Relaxed structures: EuSi2 on AlAs(001)

The contact is strained to fit the semiconductor's face, in one or more orientations, and the learned potential PET-MAD chose the terminations. DFT then relaxed each cell, with the semiconductor's middle held.

A periodic cell with two interfaces (Al40As45Eu28Si40), relaxed in r2SCAN:
153
Lattice="4.0138 8.0275 0 -8.0275 4.0138 0 1.976 0.4454 45.2403" pbc="T T T"
As -4.014 2.007 0
As 0 2.007 0
As -4.014 6.021 0
As 0 6.021 0
As -4.014 10.034 0
Al -2.007 2.007 1.419
Al -6.021 6.021 1.419
Al -2.007 6.021 1.419
Al 2.007 6.021 1.419
Al -2.007 10.034 1.419
As -6.021 4.014 2.838
As -2.007 4.014 2.838
As 2.007 4.014 2.838
As -2.007 8.028 2.838
As 2.007 8.027 2.838
Al -4.014 4.014 4.257
Al 0 4.014 4.257
Al -4.014 8.027 4.257
Al 0 8.027 4.257
Al 4.014 8.028 4.257
As -0.019 2.011 5.693
As -4.001 6.016 5.702
As -0.012 6.019 5.693
As -4.014 10.027 5.693
As 0.002 10.035 5.705
Al -6.029 6.008 7.104
Al 1.996 6.038 7.118
Al -2.011 10.006 7.14
Al -2.011 2.009 7.166
Al -1.999 6.004 7.166
As -6.142 4.006 8.531
As 2.019 4.015 8.516
As -2.041 4.005 8.634
As -1.939 8.005 8.599
As 2.042 8.02 8.584
Al -4.194 3.989 9.946
Al -4.004 8.074 9.941
Al 0.064 3.946 9.987
Al 0.105 8.045 10.059
Al 3.979 8.019 10.127
As -4.128 6.041 11.433
As 0.103 5.989 11.547
As -3.963 9.999 11.535
As -0.013 1.984 11.602
As -0.062 10.059 11.557
Eu -2.143 4.106 12.242
Eu -1.983 8.008 12.579
Eu 2.121 3.962 12.762
Eu -6.212 3.872 13.482
Eu 1.992 9.334 14.153
Eu -0.007 5.626 14.655
Si 0.936 2.526 15.328
Si -2.857 4.427 15.278
Si 2.955 6.482 15.283
Si -0.889 8.476 15.42
Si -5.008 5.472 16.422
Si -2.966 9.534 16.421
Si -1.034 3.373 16.535
Si 1.088 7.58 16.611
Eu 2.079 4.454 17.59
Eu -2.043 6.496 17.617
Eu 4.07 8.471 17.572
Eu -0.006 10.532 17.598
Si -5.025 5.456 18.749
Si -3.008 9.51 18.753
Si -0.995 3.442 18.851
Si 1.027 7.497 18.902
Si 0.013 5.464 19.847
Si -4.001 7.467 19.832
Si -1.993 11.488 19.848
Si 2.026 9.484 19.881
Eu 1.028 2.454 21.011
Eu -3.015 4.473 21.007
Eu 3.038 6.463 21.022
Eu -1.014 8.492 21.015
Si -4.005 7.476 22.149
Si 0.01 5.463 22.164
Si 2.023 9.488 22.193
Si -1.997 11.49 22.163
Si 2.014 4.462 23.236
Si -1.999 6.468 23.226
Si 4.023 8.48 23.243
Si 0.011 10.486 23.219
Eu -0.989 3.459 24.387
Eu -5.016 5.471 24.379
Eu 1.017 7.471 24.383
Eu -3.009 9.484 24.378
Si 2.018 4.459 25.548
Si -2.007 6.471 25.536
Si -0.003 10.488 25.529
Si 4.028 8.472 25.557
Si -3.012 4.446 26.546
Si -0.991 8.493 26.542
Si 1.006 2.437 26.6
Si 3.018 6.488 26.6
Eu 0.022 5.416 27.726
Eu -4.022 7.525 27.726
Eu 2.019 9.443 27.816
Eu -2.006 11.525 27.821
Si -3.091 4.325 28.845
Si -0.911 8.613 28.843
Si 0.991 2.467 28.925
Si 3.043 6.462 28.927
Si -1.089 3.425 30.011
Si -4.957 5.657 30.024
Si 0.956 7.286 30.021
Si -2.903 9.507 30.013
Eu -2.006 6.469 30.622
Eu 4.004 8.48 31.501
Eu -4.145 4.372 32.646
Eu -4.108 8.519 32.639
Eu 0.089 8.567 32.63
Eu 0.043 4.411 32.668
As -2.031 6.47 33.713
As -2.026 2.448 33.819
As 1.938 2.382 33.758
As 2.026 6.537 33.756
As -2.042 10.484 33.815
Al -0.036 2.367 35.283
Al -4.086 6.467 35.288
Al 0.023 6.473 35.288
Al 3.998 6.548 35.278
Al -0.029 10.479 35.34
As -0.023 4.436 36.666
As -4.032 4.477 36.723
As -4.046 8.499 36.669
As -0.037 8.457 36.727
As 3.986 8.471 36.769
Al -2.013 4.469 38.123
Al 1.978 4.459 38.104
Al -2.057 8.463 38.125
Al -6.039 4.466 38.155
Al 1.969 8.467 38.156
As -2.038 2.461 39.555
As 1.978 2.467 39.558
As -2.037 6.466 39.558
As 1.975 6.452 39.558
As -2.036 10.472 39.556
Al -0.031 2.452 40.983
Al -4.045 6.466 40.983
Al -0.031 6.466 40.983
Al 3.983 6.466 40.983
Al -0.031 10.48 40.983
As -4.045 4.459 42.402
As -0.031 4.459 42.402
As -4.045 8.473 42.402
As -0.031 8.473 42.402
As 3.983 8.473 42.402
Al -6.052 4.459 43.821
Al -2.038 4.459 43.821
Al 1.976 4.459 43.821
Al -2.038 8.473 43.821
Al 1.976 8.473 43.821

A periodic cell with two interfaces (Al32As36Eu16Si24), relaxed in r2SCAN:
108
Lattice="8.0275 0 0 0 8.0275 0 -2.011 -0.006 37.9493" pbc="T T T"
As 0 2.007 0
As 4.014 2.007 0
As 0 6.021 0
As 4.014 6.021 0
Al 2.007 2.007 1.419
Al 6.021 2.007 1.419
Al 2.007 6.021 1.419
Al 6.021 6.021 1.419
As 2.007 0 2.838
As 6.021 0 2.838
As 2.007 4.014 2.838
As 6.021 4.014 2.838
Al 0 0 4.257
Al 4.014 0 4.257
Al 0 4.014 4.257
Al 4.014 4.014 4.257
As 0 2.007 5.695
As 4.014 2.007 5.695
As 0 6.02 5.695
As 4.013 6.02 5.695
Al 2.007 2.005 7.134
Al 6.02 2.005 7.134
Al 2.006 6.019 7.134
Al 6.02 6.019 7.134
As 2.007 4.011 8.568
As 6.02 4.012 8.568
As 2.007 8.025 8.568
As 6.02 8.025 8.568
Al 0 4.009 10.007
Al 4.013 4.009 10.007
Al 0 8.023 10.007
Al 4.013 8.023 10.007
As 0 2.002 11.53
As 4.014 2.002 11.53
As 0 6.016 11.53
As 4.014 6.016 11.53
Eu 2.007 4.006 13.084
Eu 6.02 4.006 13.084
Eu 2.007 8.02 13.084
Eu 6.02 8.02 13.084
Si 0 1.997 14.741
Si 4.013 1.997 14.741
Si 0 6.011 14.741
Si 4.013 6.011 14.741
Si -0.002 4.003 16.025
Si 4.011 4.003 16.025
Si -0.002 8.017 16.025
Si 4.011 8.017 16.025
Eu 2.005 1.996 17.253
Eu 6.019 1.996 17.253
Eu 2.005 6.01 17.253
Eu 6.019 6.01 17.253
Si -0.002 4.003 18.421
Si 4.012 4.003 18.421
Si -0.002 8.017 18.421
Si 4.012 8.017 18.421
Si 2.005 4.003 19.685
Si 6.019 4.003 19.685
Si 2.005 8.017 19.685
Si 6.019 8.017 19.685
Eu -0.002 1.996 20.863
Eu 4.012 1.996 20.863
Eu -0.002 6.01 20.863
Eu 4.012 6.01 20.863
Si 2.004 4.003 22.069
Si 6.018 4.003 22.069
Si 2.004 8.017 22.069
Si 6.018 8.017 22.069
Si 2.006 1.996 23.343
Si 6.02 1.996 23.343
Si 2.006 6.01 23.343
Si 6.02 6.01 23.343
Eu -0.001 4.003 24.958
Eu 4.013 4.003 24.958
Eu -0.001 8.017 24.959
Eu 4.013 8.017 24.958
As 2.005 1.997 26.471
As 6.019 1.997 26.471
As 2.005 6.01 26.471
As 6.019 6.01 26.471
Al -0.002 1.997 27.979
Al 4.012 1.997 27.979
Al -0.002 6.011 27.979
Al 4.012 6.011 27.979
As -0.002 4.004 29.404
As 4.011 4.004 29.404
As -0.002 8.018 29.404
As 4.011 8.018 29.404
Al 2.004 4.006 30.832
Al 6.018 4.006 30.832
Al 2.004 8.02 30.832
Al 6.018 8.02 30.832
As 2.003 1.999 32.26
As 6.017 1.999 32.26
As 2.003 6.013 32.26
As 6.017 6.013 32.26
Al -0.004 2.001 33.692
Al 4.01 2.001 33.692
Al -0.004 6.015 33.692
Al 4.01 6.015 33.692
As -0.004 -0.006 35.111
As 4.01 -0.006 35.111
As -0.004 4.008 35.111
As 4.01 4.008 35.111
Al 2.003 -0.006 36.53
Al 6.017 -0.006 36.53
Al 2.003 4.008 36.53
Al 6.017 4.008 36.53
